Relaxed structures: P21212 Pd7Se4(110) on Pmmn Ag3Sn(100)

1 cell of Pd7Se4(110) on 2 of Ag3Sn(100), with [001] along [001]; the film is strained by −2.8% and −3.2% in the plane and +5.0% along its normal. The learned potential PET-MAD placed the film on the substrate, for up to three pairs of terminations. DFT then relaxed up to 6 Å on each side of the interface, with the rest of the substrate held and the rest of the film rigid, and the same atoms of each slab alone.

The interface (30 Ag, 28 Pd, 16 Se and 10 Sn atoms), relaxed in r2SCAN+rVV10:
84
Lattice="5.1652 0 0 0 12.0431 0 0 0 36" pbc="T T F"
Sn 0.898 0.003 6.57
Sn 0.898 6.025 6.57
Ag 3.447 1.488 6.826
Ag 0.903 3.01 6.811
Ag 3.447 4.535 6.827
Ag 3.447 7.51 6.826
Ag 0.903 9.031 6.811
Ag 3.447 10.557 6.827
Ag 4.311 0.001 9.175
Ag 1.71 1.463 9.167
Sn 4.273 3.013 9.186
Ag 1.707 4.561 9.167
Ag 4.311 6.023 9.175
Ag 1.71 7.484 9.167
Sn 4.273 9.035 9.186
Ag 1.707 10.582 9.167
Sn 0.869 0 11.576
Ag 3.425 1.506 11.576
Ag 0.894 3.011 11.576
Ag 3.425 4.516 11.576
Sn 0.869 6.021 11.576
Ag 3.425 7.527 11.576
Ag 0.894 9.032 11.576
Ag 3.425 10.537 11.576
Ag 4.355 5.839 13.802
Sn 4.228 9.099 13.912
Ag 1.69 10.626 13.943
Ag 4.228 0.016 14.034
Ag 1.718 1.527 14.037
Sn 4.347 2.97 14.024
Ag 1.663 7.474 14.039
Ag 1.773 4.543 14.142
Ag 3.875 7.298 15.94
Ag 0.749 9.169 16.212
Ag 3.337 1.527 16.398
Ag 3.598 4.448 16.403
Ag 3.297 10.516 16.38
Sn 0.693 0.081 16.537
Ag 1.024 3.158 16.562
Sn 1.35 6.14 16.872
Pd 2.568 8.263 18.007
Pd 4.392 6.226 18.411
Pd 1.179 10.517 18.697
Se 3.018 0.038 18.799
Se 4.263 2.973 18.802
Pd 1.034 1.448 18.909
Se 4.551 8.97 19.267
Pd 0.977 4.386 19.356
Pd 1.099 7.5 20.095
Se 2.787 5.789 20.193
Pd 4.657 11.622 20.542
Pd 2.71 2.864 20.776
Pd 2.843 9.581 20.857
Pd 4.501 4.793 21.573
Se 1.074 10.59 22.099
Se 3.699 1.109 22.307
Pd 1.105 1.066 22.363
Se 0.244 7.065 22.394
Pd 2.841 7.096 22.393
Se 1.114 3.524 22.589
Pd 4.559 9.286 23.239
Pd 2.841 4.619 23.833
Pd 2.754 11.271 23.753
Pd 4.614 2.609 24.202
Pd 1.204 6.668 24.711
Se 3.032 8.238 24.797
Pd 1.171 0.788 25.326
Se 4.566 11.236 25.339
Se 4.54 5.252 25.417
Pd 1.202 9.658 25.359
Se 3.032 2.128 25.985
Pd 1.175 3.745 26.051
Pd 4.645 7.805 26.611
Pd 2.705 5.855 26.916
Pd 2.802 11.385 27.01
Pd 4.748 1.164 27.53
Pd 2.976 3.312 28.228
Pd 1.126 9.482 28.316
Se 3.835 9.52 28.28
Se 1.082 6.919 28.357
Se 0.43 3.313 28.461
Se 1.233 11.918 28.772
Pd 4.48 5.427 28.927
Pd 3.087 7.573 29.458

The strained slab of P21212 Pd7Se4(110) alone (28 Pd and 16 Se atoms), relaxed in r2SCAN+rVV10:
44
Lattice="5.1652 0 0 0 12.0431 0 0 0 25.6" pbc="T T F"
Pd 2.439 8.159 7.06
Pd 4.497 6.324 7.61
Se 2.942 11.968 7.849
Pd 1.144 10.403 7.862
Se 4.351 2.821 7.987
Se 4.497 8.808 8.111
Pd 1.069 1.329 8.36
Pd 0.954 4.34 8.528
Se 2.783 5.771 9.163
Pd 1.145 7.562 9.244
Pd 4.605 11.581 9.588
Pd 2.767 2.831 9.861
Pd 2.915 9.532 9.861
Pd 4.46 4.779 10.618
Se 1.117 10.566 11.106
Pd 1.128 1.045 11.416
Se 3.717 1.066 11.402
Pd 2.864 7.061 11.434
Se 0.256 7.019 11.468
Se 1.114 3.521 11.643
Pd 4.585 9.264 12.267
Pd 2.775 11.239 12.81
Pd 2.862 4.587 12.889
Pd 4.636 2.577 13.259
Pd 1.225 6.637 13.768
Se 3.053 8.206 13.854
Pd 1.193 0.756 14.383
Pd 1.223 9.626 14.415
Se 4.588 11.204 14.396
Se 4.561 5.221 14.473
Se 3.053 2.097 15.041
Pd 1.196 3.714 15.107
Pd 4.666 7.774 15.668
Pd 2.727 5.824 15.973
Pd 2.824 11.353 16.066
Pd 4.77 1.132 16.586
Pd 2.997 3.28 17.285
Se 3.857 9.488 17.337
Se 1.103 6.887 17.414
Pd 1.147 9.45 17.372
Se 0.452 3.281 17.518
Se 1.255 11.887 17.829
Pd 4.502 5.396 17.984
Pd 3.109 7.541 18.515

The interface (30 Ag, 28 Pd, 16 Se and 10 Sn atoms), relaxed in r2SCAN+rVV10:
84
Lattice="5.1652 0 0 0 12.0431 0 0 0 35.84" pbc="T T F"
Sn 0.898 0.003 6.616
Sn 0.898 6.025 6.616
Ag 3.447 1.488 6.873
Ag 0.903 3.01 6.858
Ag 3.447 4.535 6.873
Ag 3.447 7.51 6.873
Ag 0.903 9.031 6.858
Ag 3.447 10.557 6.873
Ag 4.311 0.001 9.221
Ag 1.71 1.463 9.214
Sn 4.273 3.013 9.233
Ag 1.707 4.561 9.214
Ag 4.311 6.023 9.221
Ag 1.71 7.484 9.214
Sn 4.273 9.035 9.233
Ag 1.707 10.582 9.214
Sn 0.869 0 11.622
Ag 3.425 1.506 11.622
Ag 0.894 3.011 11.622
Ag 3.425 4.516 11.622
Sn 0.869 6.021 11.622
Ag 3.425 7.527 11.622
Ag 0.894 9.032 11.622
Ag 3.425 10.537 11.622
Ag 1.722 1.573 14.013
Sn 4.311 3.034 14.027
Ag 1.672 4.539 13.979
Ag 1.724 7.546 14.025
Ag 1.747 10.539 13.987
Ag 4.281 12.026 13.993
Ag 4.235 6.062 14.124
Sn 4.247 9.012 14.095
Sn 1.028 0.003 16.26
Ag 3.419 1.527 16.324
Ag 3.217 4.298 16.311
Sn 1.049 6.075 16.338
Ag 0.899 9.176 16.387
Ag 3.489 10.533 16.511
Ag 0.717 2.986 16.814
Ag 3.6 7.659 16.868
Pd 4.745 0.223 18.321
Pd 4.585 5.413 18.273
Pd 1.077 7.544 18.546
Pd 4.493 9.575 19.021
Se 2.615 1.06 19.106
Pd 2.649 3.518 19.19
Se 2.079 9.605 19.442
Se 0.152 3.462 19.586
Se 2.601 5.989 19.657
Pd 1.123 11.683 20.425
Pd 4.468 7.055 20.74
Pd 4.306 1.579 20.818
Pd 1.092 5.06 21.345
Pd 2.901 9.033 21.782
Se 4.669 10.666 21.932
Se 1.018 1.597 22.414
Se 1.009 7.623 22.368
Pd 2.849 0.048 22.505
Pd 2.795 3.204 22.518
Pd 2.911 6.287 23.031
Se 4.639 4.592 23.126
Pd 1.177 10.259 23.634
Pd 4.538 8.288 24.007
Pd 4.447 1.637 24.09
Pd 1.091 3.617 24.669
Se 2.799 9.384 25.228
Se 1.979 5.816 25.408
Pd 4.511 5.796 25.456
Se 0.226 11.796 25.464
Pd 2.795 11.857 25.464
Se 2.819 2.334 25.782
Pd 1.03 8.043 26.217
Pd 4.497 10.018 27.005
Pd 4.534 3.468 27.096
Pd 1.043 1.329 27.216
Se 4.385 7.159 27.603
Pd 2.712 5.404 27.786
Pd 2.629 8.62 28.333
Pd 2.663 11.508 28.422
Se 4.374 1.075 28.835
Pd 2.624 2.715 28.876
Se 0.786 4.32 28.906
Se 0.795 9.997 29.003
Pd 0.852 6.808 29.259

The strained slab of P21212 Pd7Se4(110) alone (28 Pd and 16 Se atoms), relaxed in r2SCAN+rVV10:
44
Lattice="5.1652 0 0 0 12.0431 0 0 0 24" pbc="T T F"
Se 5.128 2.424 6.537
Pd 4.753 11.967 6.633
Pd 0.767 7.163 7.059
Se 2.503 0.67 7.156
Pd 2.064 3.14 7.541
Se 1.849 9.311 7.479
Pd 4.592 4.41 7.714
Se 2.498 5.631 7.706
Pd 4.446 9.461 7.739
Pd 1.113 11.473 8.746
Pd 4.206 1.591 8.783
Pd 4.184 6.848 9.04
Pd 1.124 5.038 9.651
Pd 2.665 8.992 9.916
Se 4.524 10.573 10.217
Se 0.89 1.588 10.462
Se 0.89 7.495 10.548
Pd 2.819 0.132 10.682
Pd 2.744 3.116 10.656
Se 4.579 4.531 11.345
Pd 2.875 6.279 11.316
Pd 1.154 10.281 11.837
Pd 4.521 8.297 12.2
Pd 4.43 1.646 12.282
Pd 1.073 3.626 12.861
Se 2.781 9.392 13.42
Se 1.961 5.824 13.601
Pd 4.494 5.805 13.648
Se 0.209 11.804 13.656
Pd 2.778 11.866 13.657
Se 2.802 2.343 13.974
Pd 1.013 8.052 14.409
Pd 4.48 10.027 15.197
Pd 4.517 3.477 15.288
Pd 1.026 1.338 15.408
Se 4.368 7.167 15.796
Pd 2.695 5.413 15.978
Pd 2.611 8.629 16.525
Pd 2.645 11.516 16.614
Se 4.357 1.084 17.028
Pd 2.607 2.724 17.068
Se 0.769 4.328 17.098
Se 0.778 10.006 17.195
Pd 0.835 6.817 17.451

The interface (30 Ag, 28 Pd, 16 Se and 10 Sn atoms), relaxed in r2SCAN+rVV10:
84
Lattice="5.1652 0 0 0 12.0431 0 0 0 36" pbc="T T F"
Sn 0.898 0.003 6.534
Sn 0.898 6.025 6.534
Ag 3.447 1.488 6.79
Ag 0.903 3.01 6.776
Ag 3.447 4.535 6.791
Ag 3.447 7.51 6.79
Ag 0.903 9.031 6.776
Ag 3.447 10.557 6.791
Ag 4.311 0.001 9.139
Ag 1.71 1.463 9.131
Ag 1.707 4.561 9.131
Ag 4.311 6.023 9.139
Ag 1.71 7.484 9.131
Ag 1.707 10.582 9.131
Sn 4.273 3.013 9.15
Sn 4.273 9.035 9.15
Sn 0.869 0 11.54
Ag 3.425 1.506 11.54
Ag 0.894 3.011 11.54
Ag 3.425 4.516 11.54
Sn 0.869 6.021 11.54
Ag 3.425 7.527 11.54
Ag 0.894 9.032 11.54
Ag 3.425 10.537 11.54
Ag 1.745 1.553 13.914
Ag 1.768 4.65 13.904
Sn 4.348 8.936 13.922
Ag 4.162 12.036 13.85
Sn 4.259 3.024 13.996
Ag 4.324 5.988 13.975
Ag 1.692 10.515 13.96
Ag 1.738 7.531 14.051
Sn 0.546 0.216 16.078
Ag 0.905 3.299 16.161
Ag 3.552 10.353 16.183
Ag 3.548 7.508 16.253
Ag 3.518 4.578 16.37
Ag 0.983 9.053 16.51
Ag 3.137 1.646 16.656
Sn 1.15 6.046 17.218
Pd 1.988 11.475 18.044
Pd 0.417 1.642 18.291
Pd 2.042 3.821 18.733
Se 3.708 7.132 18.85
Pd 3.849 9.59 18.961
Se 4.5 3.706 19.11
Se 3.99 0.086 19.327
Se 1.17 9.532 19.297
Pd 0.359 5.878 19.885
Pd 2.178 1.207 20.44
Pd 2.174 7.74 20.626
Pd 0.37 11.259 20.99
Pd 3.695 3.199 21.479
Se 1.917 4.841 21.489
Se 0.454 1.8 22.044
Pd 3.807 6.168 22.115
Se 0.377 7.795 22.232
Pd 3.801 9.42 22.197
Pd 3.734 0.423 22.683
Se 1.971 10.815 22.791
Pd 0.323 4.371 23.282
Pd 2.133 2.391 23.689
Pd 2.224 7.783 23.772
Pd 0.415 9.751 24.345
Se 3.875 3.476 24.91
Se 4.724 11.975 25.049
Se 1.304 5.873 25.146
Pd 3.883 5.949 25.137
Pd 2.133 11.961 25.116
Se 3.865 8.461 25.48
Pd 0.457 2.142 25.919
Pd 2.21 4.074 26.707
Pd 2.099 9.556 26.75
Pd 0.453 7.411 26.928
Pd 3.917 11.594 27.314
Se 2.237 1.309 27.362
Pd 4.094 2.671 28.103
Pd 3.971 5.6 28.179
Se 0.526 10.302 28.513
Pd 3.921 8.607 28.643
Se 0.703 4.142 28.662
Se 2.132 7.056 28.661
Pd 0.6 0.73 28.982
Pd 2.674 10.84 29.487

The strained slab of P21212 Pd7Se4(110) alone (28 Pd and 16 Se atoms), relaxed in r2SCAN+rVV10:
44
Lattice="5.1652 0 0 0 12.0431 0 0 0 25.6" pbc="T T F"
Pd 1.925 11.393 7.028
Pd 0.539 1.567 7.648
Se 3.789 7.149 7.757
Se 4.569 3.717 8
Se 3.911 0.079 8.141
Pd 2.054 3.685 8.34
Se 1.162 9.491 8.252
Pd 3.869 9.581 8.268
Pd 0.261 5.833 8.988
Pd 2.168 7.629 9.504
Pd 2.327 1.136 9.602
Pd 0.376 11.242 9.887
Pd 3.865 3.249 10.473
Se 1.989 4.87 10.561
Se 0.511 1.756 11.097
Pd 3.85 6.236 11.174
Se 0.468 7.808 11.229
Pd 3.837 9.399 11.2
Pd 3.811 0.361 11.742
Se 1.988 10.815 11.742
Pd 0.386 4.387 12.335
Pd 2.188 2.405 12.714
Pd 2.278 7.797 12.796
Pd 0.469 9.765 13.37
Se 3.929 3.49 13.935
Pd 2.187 11.975 14.141
Se 4.779 11.989 14.073
Se 1.359 5.887 14.17
Pd 3.938 5.963 14.162
Se 3.92 8.475 14.504
Pd 0.512 2.156 14.944
Pd 2.264 4.088 15.732
Pd 2.153 9.57 15.774
Pd 0.507 7.425 15.953
Pd 3.971 11.608 16.339
Se 2.291 1.323 16.387
Pd 4.148 2.685 17.128
Pd 4.025 5.614 17.204
Se 0.581 10.316 17.538
Se 0.757 4.156 17.686
Se 2.187 7.07 17.686
Pd 3.975 8.621 17.667
Pd 0.654 0.743 18.006
Pd 2.728 10.854 18.512
